Relaxed surfaces of CaHgPb (P63mc)

Miller indices refer to the conventional cell with roughly a = 4.9 Å, c = 7.9 Å. A slab's termination, or an adsorbate's site, needn't be the most stable one. Unless it was free, the lattice is the bulk crystal's, which may come from another functional.

A (10-12) slab (10 Ca, 10 Hg and 10 Pb atoms), relaxed in r2SCAN+rVV10 with the first 8 atoms held:
30
Lattice="4.9008 0 0 0 11.5803 0 0 0 28.1377" pbc="T T F"
Pb 2.45 7.933 11.967
Hg 2.45 5.295 13.284
Pb 0 0.068 13.891
Ca 2.45 2.245 14.157
Ca 0 8.035 14.157
Hg 2.45 10.048 14.246
Pb 0 4.822 14.854
Hg 0 2.184 16.171
Pb 0 6.429 7.861
Hg 2.45 1.094 8.017
Ca 0 2.974 8.408
Ca 2.45 8.644 8.372
Hg 2.45 5.268 8.942
Pb 0 11.033 8.87
Hg 0 8.415 10.339
Pb 2.45 3.158 11.023
Hg 0 1.481 11.23
Ca 2.45 11.088 11.248
Ca 0 5.385 11.286
Pb 2.45 8.567 16.781
Ca 2.45 5.058 16.928
Ca 0 10.705 17.162
Hg 0 6.933 17.307
Pb 2.45 1.775 17.703
Hg 2.45 10.862 19.28
Ca 0 1.861 19.832
Hg 2.45 4.051 19.802
Pb 0 5.61 20.043
Ca 2.45 7.841 19.997
Pb 0 10.193 20.778

A (21-30) slab (14 Ca, 14 Hg and 14 Pb atoms), relaxed in r2SCAN+rVV10:
42
Lattice="7.8773 0 0 0 12.9662 0 0 0 26.249" pbc="T T F"
Pb 6.231 10.196 7.691
Ca 7.867 0.005 8.157
Pb 2.115 7.212 8.207
Hg 1.311 9.985 8.362
Hg 5.123 7.656 8.523
Hg 2.259 2.032 9.151
Ca 3.897 4.743 9.245
Pb 5.628 1.946 9.387
Ca 0.094 4.328 9.359
Hg 5.47 11.935 9.994
Pb 2.395 12.12 10.185
Ca 3.786 9.264 10.753
Ca 7.706 9.258 10.87
Hg 1.557 6.557 11.063
Pb 6.202 6.452 11.159
Pb 2.289 3.724 11.846
Hg 5.456 3.677 11.772
Ca 0.04 1.032 12.086
Ca 4.026 0.901 12.392
Pb 6.089 11.195 12.845
Hg 1.391 11.154 12.86
Pb 2.151 8.254 13.404
Hg 5.33 8.295 13.389
Ca 0.087 5.582 13.857
Ca 3.978 5.451 14.163
Pb 6.228 2.759 14.403
Hg 1.517 2.806 14.477
Pb 2.263 0.031 15.09
Hg 5.495 12.893 15.186
Ca 3.767 10.191 15.379
Ca 7.725 10.185 15.496
Pb 6.334 7.329 16.064
Hg 1.532 7.514 16.255
Ca 4.033 2.155 16.89
Pb 1.689 4.537 16.862
Ca 7.836 1.74 17.004
Hg 6.197 4.451 17.098
Hg 1.184 11.793 17.726
Hg 5.25 9.465 17.887
Pb 6.054 12.237 18.042
Ca 3.928 6.478 18.092
Pb 2.292 9.254 18.558

A (11-20) slab (10 Ca, 10 Hg and 10 Pb atoms), relaxed in r2SCAN+rVV10:
30
Lattice="7.8773 0 0 0 8.4884 0 0 0 24.8215" pbc="T T F"
Pb 2.156 2.68 7.13
Pb 6.095 5.808 7.13
Hg 5.161 3.047 7.479
Hg 1.222 5.441 7.479
Ca 4.018 0.076 7.735
Ca 0.079 8.413 7.735
Pb 6.244 1.427 9.937
Hg 1.636 1.552 9.851
Hg 5.575 6.936 9.851
Pb 2.306 7.061 9.937
Ca 3.851 4.236 9.959
Ca 7.789 4.252 9.959
Ca 0.109 0.065 12.411
Pb 2.273 2.801 12.411
Hg 5.369 2.847 12.411
Hg 1.43 5.642 12.411
Pb 6.212 5.687 12.411
Ca 4.048 8.423 12.411
Pb 6.244 1.427 14.885
Ca 3.851 4.236 14.863
Ca 7.789 4.252 14.863
Pb 2.306 7.061 14.885
Hg 1.636 1.552 14.971
Hg 5.575 6.936 14.971
Ca 4.018 0.076 17.086
Ca 0.079 8.413 17.086
Hg 5.161 3.047 17.342
Hg 1.222 5.441 17.342
Pb 2.156 2.68 17.692
Pb 6.095 5.808 17.692

A (10-12) slab (20 Ca, 20 Hg and 20 Pb atoms), relaxed in r2SCAN+rVV10 with the first 26 atoms held:
60
Lattice="9.8015 0 0 0 11.5803 0 0 0 29.4551" pbc="T T F"
Pb 2.45 7.933 11.967
Pb 7.351 7.933 11.967
Hg 2.45 5.295 13.284
Hg 7.351 5.295 13.284
Pb 0 0.068 13.891
Pb 4.901 0.068 13.891
Ca 2.45 2.245 14.157
Ca 7.351 2.245 14.157
Ca 0 8.035 14.157
Ca 4.901 8.035 14.157
Hg 2.45 10.048 14.246
Hg 7.351 10.048 14.246
Pb 0 4.822 14.854
Pb 4.901 4.822 14.854
Hg 0 2.184 16.171
Hg 4.901 2.184 16.171
Pb 2.45 8.538 16.778
Pb 7.351 8.538 16.778
Ca 2.45 4.924 17.044
Ca 7.351 4.924 17.044
Ca 0 10.715 17.044
Ca 4.901 10.715 17.044
Hg 0 6.937 17.133
Hg 4.901 6.937 17.133
Pb 2.45 1.711 17.741
Pb 7.351 1.711 17.741
Pb 0.001 6.398 7.854
Pb 4.9 6.399 7.86
Hg 2.449 0.946 8.079
Ca 7.349 8.578 8.396
Ca 2.453 8.654 8.36
Ca 0.119 2.944 8.502
Ca 4.78 2.943 8.505
Pb 5.013 11.081 8.832
Pb 9.686 11.08 8.834
Hg 7.353 5.208 8.899
Hg 2.449 5.296 8.975
Hg 0.021 8.497 10.335
Hg 4.881 8.499 10.341
Pb 7.35 3.121 10.989
Pb 2.45 3.158 11.051
Hg 0.01 1.448 11.245
Hg 4.889 1.45 11.248
Ca 2.451 11.062 11.221
Ca 7.349 11.101 11.227
Ca 4.911 5.428 11.278
Ca 9.791 5.428 11.278
Hg 2.413 10.758 19.239
Hg 7.386 10.759 19.234
Pb 0 5.452 19.748
Ca 0.001 2.03 19.784
Pb 4.903 5.425 19.846
Ca 4.9 1.864 19.904
Ca 2.914 7.804 19.927
Ca 6.889 7.806 19.929
Hg 2.479 3.894 20.027
Hg 7.323 3.89 20.033
Pb 4.902 10.312 20.778
Hg -0.001 8.002 21.012
Pb 9.797 10.759 21.062

A (21-33) slab (16 Ca, 16 Hg and 16 Pb atoms), relaxed in r2SCAN+rVV10 with the first 18 atoms held:
48
Lattice="9.2774 0 0 -1.2944 12.9014 0 0 0 25.7431" pbc="T T F"
Pb 8.607 3.656 11.136
Ca 0.753 9.384 11.097
Pb 3.969 2.26 11.364
Hg 1.971 12.298 11.389
Hg 6.61 10.902 11.617
Ca 5.391 5.195 11.781
Ca 0.753 1.006 12.466
Pb 7.313 8.18 12.505
Pb 2.674 6.784 12.733
Hg 1.971 3.921 12.757
Hg 6.61 2.525 12.986
Ca 4.097 9.719 13.15
Ca -0.542 5.53 13.835
Pb 6.019 12.704 13.874
Hg 0.676 8.445 14.126
Pb 1.38 11.308 14.102
Hg 5.315 7.049 14.355
Ca 4.097 1.342 14.519
Ca 8.137 4.566 7.933
Hg 1.204 10.276 8.015
Pb 0.71 7.351 8.248
Ca 3.487 0.438 8.507
Pb 5.325 6.124 8.501
Hg 5.502 3.111 8.825
Hg 0.891 2.147 8.945
Ca 6.77 9.035 9.055
Pb -0.723 12.074 9.644
Ca 2.314 4.87 9.689
Pb 3.96 10.758 9.714
Hg 3.348 7.857 9.884
Hg 7.984 6.462 10.289
Ca 6.837 0.711 10.381
Ca 7.341 10.012 15.132
Pb 5.815 4.151 15.456
Hg -0.64 12.855 15.544
Pb 1.495 2.845 15.613
Hg 4.034 11.669 15.799
Ca 2.794 5.86 15.916
Ca 7.483 1.481 16.644
Hg 8.682 4.547 16.685
Pb 4.389 8.779 16.73
Pb 0.263 7.445 17.038
Ca 1.508 10.422 17.279
Ca 6.444 6.538 17.45
Hg 3.307 0.75 17.593
Hg 7.596 9.481 18.045
Pb -1.071 12.363 18.443
Pb 5.189 11.29 18.584

A (20-23) slab (14 Ca, 14 Hg and 14 Pb atoms), relaxed in r2SCAN+rVV10 with the first 16 atoms held:
42
Lattice="4.9008 0 0 2.4504 20.2565 0 0 0 25.7481" pbc="T T F"
Pb 2.45 15.394 10.858
Pb 2.45 20.236 11.133
Hg 4.901 9.018 11.163
Hg 4.901 13.86 11.438
Ca 2.45 11.855 11.636
Pb 2.45 3.932 12.509
Ca 4.901 6.124 12.461
Pb 2.45 8.774 12.784
Hg 2.45 17.813 12.813
Hg 4.901 2.398 13.088
Ca 2.45 0.393 13.287
Ca 2.45 14.919 14.112
Pb 4.901 12.726 14.159
Pb 4.901 17.568 14.434
Hg 2.45 6.351 14.464
Hg 2.45 11.193 14.739
Pb 4.902 18.193 7.293
Ca 4.902 0.218 7.558
Pb 2.456 2.789 7.635
Hg 2.448 12.914 8.283
Ca 4.9 14.866 8.335
Hg 2.451 17.274 8.561
Pb 4.907 6.677 9.061
Ca 2.452 8.835 9.189
Pb 4.901 11.43 9.359
Hg 2.451 0.542 9.521
Hg 2.457 5.153 9.593
Ca 4.907 3.15 9.986
Ca 4.901 17.749 10.783
Ca 4.901 9.197 14.845
Ca 2.598 3.413 15.698
Pb 4.88 5.907 16.125
Pb 5.01 1.374 16.209
Hg 4.898 15.26 16.222
Hg 4.995 20.07 16.276
Ca 2.49 17.947 16.53
Ca 4.888 12.449 17.497
Pb 2.434 10.345 17.684
Hg 4.88 8.763 17.821
Pb 2.446 14.817 17.809
Ca 2.423 6.857 17.866
Hg 1.296 3.797 18.429

A (20-23) slab (28 Ca, 28 Hg and 28 Pb atoms), relaxed in r2SCAN+rVV10 with the first 32 atoms held:
84
Lattice="9.8015 0 0 2.4504 20.2565 0 0 0 26.5733" pbc="T T F"
Ca 2.45 14.919 11.636
Ca 7.351 14.919 11.636
Pb 4.901 12.726 11.683
Pb 9.802 12.726 11.683
Hg 2.45 6.351 11.988
Hg 7.351 6.351 11.988
Pb 4.901 17.568 11.958
Pb 9.802 17.568 11.958
Hg 2.45 11.193 12.263
Hg 7.351 11.193 12.263
Ca 4.901 9.187 12.461
Ca 9.802 9.187 12.461
Pb 4.901 1.264 13.334
Pb 9.802 1.264 13.334
Ca 2.45 3.456 13.287
Ca 7.351 3.456 13.287
Pb 4.901 6.106 13.609
Pb 9.802 6.106 13.609
Hg 4.901 15.145 13.638
Hg 9.802 15.145 13.638
Hg 4.901 19.987 13.913
Hg 9.802 19.987 13.913
Ca 2.45 17.982 14.112
Ca 7.351 17.982 14.112
Ca 4.901 12.251 14.937
Ca 9.802 12.251 14.937
Pb 2.45 10.058 14.984
Pb 7.351 10.058 14.984
Hg 4.901 3.683 15.289
Hg 9.802 3.683 15.289
Pb 2.45 14.9 15.259
Pb 7.351 14.9 15.259
Ca 9.807 2.946 7.858
Pb 2.449 15.501 8.121
Pb 7.349 15.488 8.112
Ca 4.907 17.763 8.343
Ca 9.793 17.763 8.352
Pb 7.348 20.241 8.39
Pb 12.241 20.191 8.583
Hg 4.901 10.234 9.077
Hg 9.802 10.197 9.09
Ca 2.442 12.141 9.15
Ca 7.36 12.141 9.142
Hg 9.794 14.533 9.341
Hg 4.906 14.54 9.353
Pb 7.421 4.031 9.845
Pb 2.377 4.033 9.852
Ca 4.903 6.158 10.044
Ca 9.799 6.331 10.025
Hg 4.899 2.464 10.126
Pb 2.466 8.763 10.179
Pb 7.335 8.766 10.176
Hg 2.451 17.837 10.328
Hg 7.349 18.004 10.319
Hg 9.797 2.412 10.734
Ca 2.515 0.449 10.767
Ca 7.275 0.446 10.78
Ca 2.459 6.546 15.613
Ca 7.317 6.508 15.691
Hg 4.902 8.512 15.708
Hg 9.793 8.491 15.667
Ca 4.528 0.808 16.543
Ca 0.224 0.862 16.734
Pb 4.837 18.733 16.763
Pb 7.479 3.098 16.971
Pb 2.346 3.443 17.011
Hg 7.382 12.583 17.047
Pb 9.761 19.222 17.003
Hg 2.452 12.554 17.053
Hg 2.228 17.392 17.119
Hg 7.478 17.42 17.111
Ca 4.886 15.379 17.34
Ca 9.783 15.126 17.361
Ca 2.875 9.72 18.298
Ca 7.054 9.83 18.337
Hg 7.919 5.7 18.515
Pb 5.095 7.383 18.48
Ca 4.955 4.221 18.554
Hg 2.328 6.166 18.56
Pb 9.803 7.964 18.557
Pb 9.828 11.812 18.6
Pb 4.914 12.408 18.682
Hg 2.491 0.813 19.313
Hg 5.816 1.112 19.291

A (21-32) slab (14 Ca, 14 Hg and 14 Pb atoms), relaxed in r2SCAN+rVV10 with the first 16 atoms held:
42
Lattice="9.2774 0 0 -4.0997 11.8876 0 0 0 24.7416" pbc="T T F"
Pb 4.014 0.272 10.794
Ca -0.753 4.369 10.931
Ca -2.803 10.312 10.931
Hg 6.012 2.432 10.977
Pb 3.259 8.683 11.289
Hg 1.373 1.422 11.967
Pb -1.38 7.672 12.279
Ca 5.18 5.825 12.416
Ca 3.13 11.769 12.416
Hg 0.618 9.833 12.462
Pb 1.964 4.195 12.775
Hg 5.257 8.823 13.453
Pb 6.603 3.185 13.765
Ca 3.886 1.338 13.902
Hg -0.676 5.346 13.948
Ca 1.836 7.282 13.902
Pb -2.918 9.608 7.756
Hg 2.781 0.248 7.89
Hg -0.939 3.559 7.988
Ca 5.835 1.273 8.11
Pb 0.676 6.037 8.061
Ca 3.973 7.35 8.244
Hg 3.263 10.408 8.622
Pb 5.543 4.574 8.976
Ca 2.487 3.073 9.276
Hg -2.049 7.118 9.315
Ca 0.422 9.122 9.275
Pb -0.311 0.958 9.427
Hg 2.281 5.997 10.524
Pb -3.27 11.628 14.284
Hg 3.776 4.238 15.202
Ca 0.714 2.827 15.473
Pb 1.096 10.713 15.492
Hg 7.285 0.983 15.552
Ca -1.49 8.512 15.563
Pb 4.688 7.066 15.901
Ca 4.389 10.206 16.608
Ca 6.53 4.443 16.716
Pb 0.128 5.825 16.78
Hg 1.943 8.086 16.788
Hg -1.761 11.407 16.974
Pb 4.364 1.838 17.152

A (11-24) slab (14 Ca, 14 Hg and 14 Pb atoms), relaxed in r2SCAN+rVV10 with the first 18 atoms held:
42
Lattice="8.4884 0 0 0 12.5746 0 0 0 24.8759" pbc="T T F"
Hg 5.659 3.364 10.58
Hg 2.829 9.651 10.58
Ca 4.244 0.555 10.997
Ca 4.244 6.843 10.997
Pb 2.829 3.883 11.226
Pb 5.659 10.17 11.226
Hg 1.415 1.454 12.115
Hg 7.074 7.741 12.115
Ca 0 4.933 12.532
Ca 0 11.22 12.532
Pb 7.074 1.973 12.761
Pb 1.415 8.26 12.761
Hg 2.829 5.831 13.65
Hg 5.659 12.119 13.65
Ca 4.244 3.023 14.067
Ca 4.244 9.31 14.067
Pb 2.829 0.063 14.296
Pb 5.659 6.35 14.296
Pb 5.69 1.559 7.93
Pb 2.798 7.846 7.93
Ca 4.246 4.65 8.068
Ca 4.242 10.937 8.068
Hg 2.74 1.952 8.187
Hg 5.748 8.24 8.187
Ca 8.465 2.645 9.367
Ca 0.024 8.933 9.367
Hg 1.437 5.818 9.479
Hg 7.052 12.105 9.479
Pb 7.028 5.845 9.59
Pb 1.46 12.132 9.59
Hg 6.93 3.916 15.311
Hg 1.558 10.203 15.311
Ca 8.473 1.259 15.71
Ca 0.015 7.546 15.71
Pb 1.259 4.56 15.956
Pb 7.229 10.848 15.956
Hg 3.018 2.302 16.705
Hg 5.47 8.589 16.705
Ca 4.064 5.645 17.025
Ca 4.424 11.932 17.025
Pb 5.746 2.59 17.653
Pb 2.743 8.877 17.653

A (21-34) slab (18 Ca, 18 Hg and 18 Pb atoms), relaxed in r2SCAN+rVV10 with the first 21 atoms held:
54
Lattice="11.5803 0 0 5.3584 11.3758 0 0 0 25.9847" pbc="T T F"
Pb 5.859 10.594 11.012
Ca 11.146 5.041 11.241
Ca 13.826 10.729 11.241
Hg 7.369 5.086 11.318
Hg 11.085 8.174 11.733
Pb 10.612 11.082 11.841
Pb 8.97 2.795 12.256
Ca 5.356 2.93 12.485
Ca 8.035 8.617 12.485
Hg 4.258 8.663 12.562
Hg 2.616 0.375 12.976
Pb 2.142 3.283 13.085
Pb 5.859 6.371 13.5
Ca 11.146 0.818 13.729
Ca 13.826 6.506 13.729
Hg 7.369 0.864 13.806
Hg 11.085 3.952 14.22
Pb 10.612 6.86 14.329
Pb 14.328 9.948 14.743
Ca 8.035 4.395 14.972
Ca 10.715 10.083 14.972
Ca 0.126 0.038 7.793
Ca 2.789 5.824 7.764
Pb 8.474 0.38 7.923
Hg 11.391 6.34 8.001
Hg 15.11 9.02 8.294
Pb 12.161 3.365 8.354
Ca 8.643 3.676 8.738
Ca 11.376 9.379 8.762
Hg 8.193 9.94 8.983
Pb 5.294 4.094 9.175
Hg 6.221 1.337 9.497
Pb 8.944 7.066 9.646
Ca 2.839 1.547 9.96
Ca 5.539 7.281 9.992
Hg 10.506 1.585 10.116
Hg 2.636 4.569 10.53
Pb 13.724 7.511 10.574
Hg 4.199 4.611 15.154
Hg 8.044 7.519 15.575
Pb 7.577 10.478 15.713
Pb 5.851 2.364 16.204
Ca 2.335 2.438 16.326
Ca 4.995 7.88 16.32
Hg 12.808 7.979 16.423
Hg 16.474 10.993 16.691
Pb 10.781 2.484 16.931
Ca 8.145 0.466 17.198
Ca 11.111 5.536 17.362
Pb 2.85 5.711 17.516
Hg 4.547 0.116 17.574
Hg 8.279 3.856 17.867
Pb 10.18 8.638 18.012
Pb 7.609 6.649 18.382

A (21-33) slab (32 Ca, 32 Hg and 32 Pb atoms), relaxed in r2SCAN+rVV10 with the first 36 atoms held:
96
Lattice="12.9662 0 0 1.8523 18.462 0 0 0 25.9957" pbc="T T F"
Ca 6.483 9.218 11.349
Ca 7.409 18.449 11.349
Pb 12.966 1.974 11.389
Pb 13.892 11.205 11.389
Pb 12.04 6.729 11.617
Hg 9.262 7.715 11.641
Pb 12.966 15.96 11.617
Hg 10.188 16.946 11.641
Hg 7.409 3.239 11.869
Hg 8.335 12.47 11.869
Ca 1.852 5.021 12.034
Ca 2.778 14.252 12.034
Ca 10.188 0.823 12.718
Ca 11.114 10.054 12.718
Pb 4.631 2.811 12.757
Pb 5.557 12.042 12.757
Pb 3.705 7.565 12.986
Hg 0.926 8.551 13.01
Pb 4.631 16.796 12.986
Hg 1.852 17.782 13.01
Hg 12.04 4.075 13.238
Hg 12.966 13.306 13.238
Ca 6.483 5.857 13.403
Ca 7.409 15.088 13.403
Ca 1.852 1.659 14.087
Pb 9.262 3.647 14.126
Ca 2.778 10.89 14.087
Pb 10.188 12.878 14.126
Hg 4.631 0.156 14.379
Pb 8.335 8.402 14.355
Hg 5.557 9.387 14.379
Pb 9.262 17.633 14.355
Hg 3.705 4.911 14.607
Hg 4.631 14.142 14.607
Ca 11.114 6.693 14.772
Ca 12.04 15.924 14.772
Pb 12.236 13.318 7.137
Ca 1.98 11.67 7.992
Hg 9.523 13.287 8.069
Ca 0.886 2.451 8.187
Hg 6.203 0.372 8.321
Hg 7.279 8.786 8.332
Pb 3.388 0.198 8.379
Pb 4.42 9.459 8.498
Ca 11.174 16.432 8.63
Pb 2.717 5.061 8.747
Pb 3.808 14.246 8.722
Ca 10.393 7.607 8.799
Hg 12.247 10.302 8.783
Hg 11.354 0.504 9.069
Hg 12.701 5.191 9.072
Ca 6.494 12.415 9.24
Hg 13.886 14.581 9.155
Ca 5.489 3.516 9.387
Pb 9.322 10.516 9.834
Pb 8.504 1.142 9.87
Pb 7.516 6.022 9.902
Ca 1.695 8.232 9.907
Ca 2.74 17.381 9.974
Pb 8.325 15.123 10.116
Hg 4.618 6.858 10.158
Hg 5.558 16.118 10.151
Hg 2.868 2.303 10.489
Hg 3.771 11.584 10.52
Ca 10.165 4.095 10.59
Ca 11.227 13.272 10.689
Ca 7.428 11.797 15.326
Ca 6.384 2.577 15.646
Pb 0.937 4.43 15.587
Pb 1.752 13.941 15.648
Pb 12.899 9.148 15.876
Hg 9.302 14.965 15.916
Pb 13.704 18.356 15.949
Hg 10.032 10.12 16.046
Hg 8.438 5.696 16.122
Hg 8.999 0.964 16.245
Ca 2.891 7.517 16.207
Ca 3.726 16.793 16.172
Ca 11.074 3.278 16.723
Ca 11.983 12.481 16.764
Pb 5.594 5.57 16.938
Hg 1.03 1.542 17.029
Hg 1.867 11.034 16.967
Pb 6.496 14.779 16.966
Pb 3.878 0.701 17.211
Pb 4.618 10 17.257
Hg 12.874 6.451 17.378
Ca 7.315 8.457 17.447
Ca 8.436 17.431 17.5
Ca 3.217 3.747 17.742
Ca 4.007 13.122 17.713
Hg 12.661 15.727 17.782
Pb 10.219 7.109 18.142
Hg 6.918 11.891 18.242
Pb 10.031 14.529 18.71
Pb 9.669 11.182 18.814
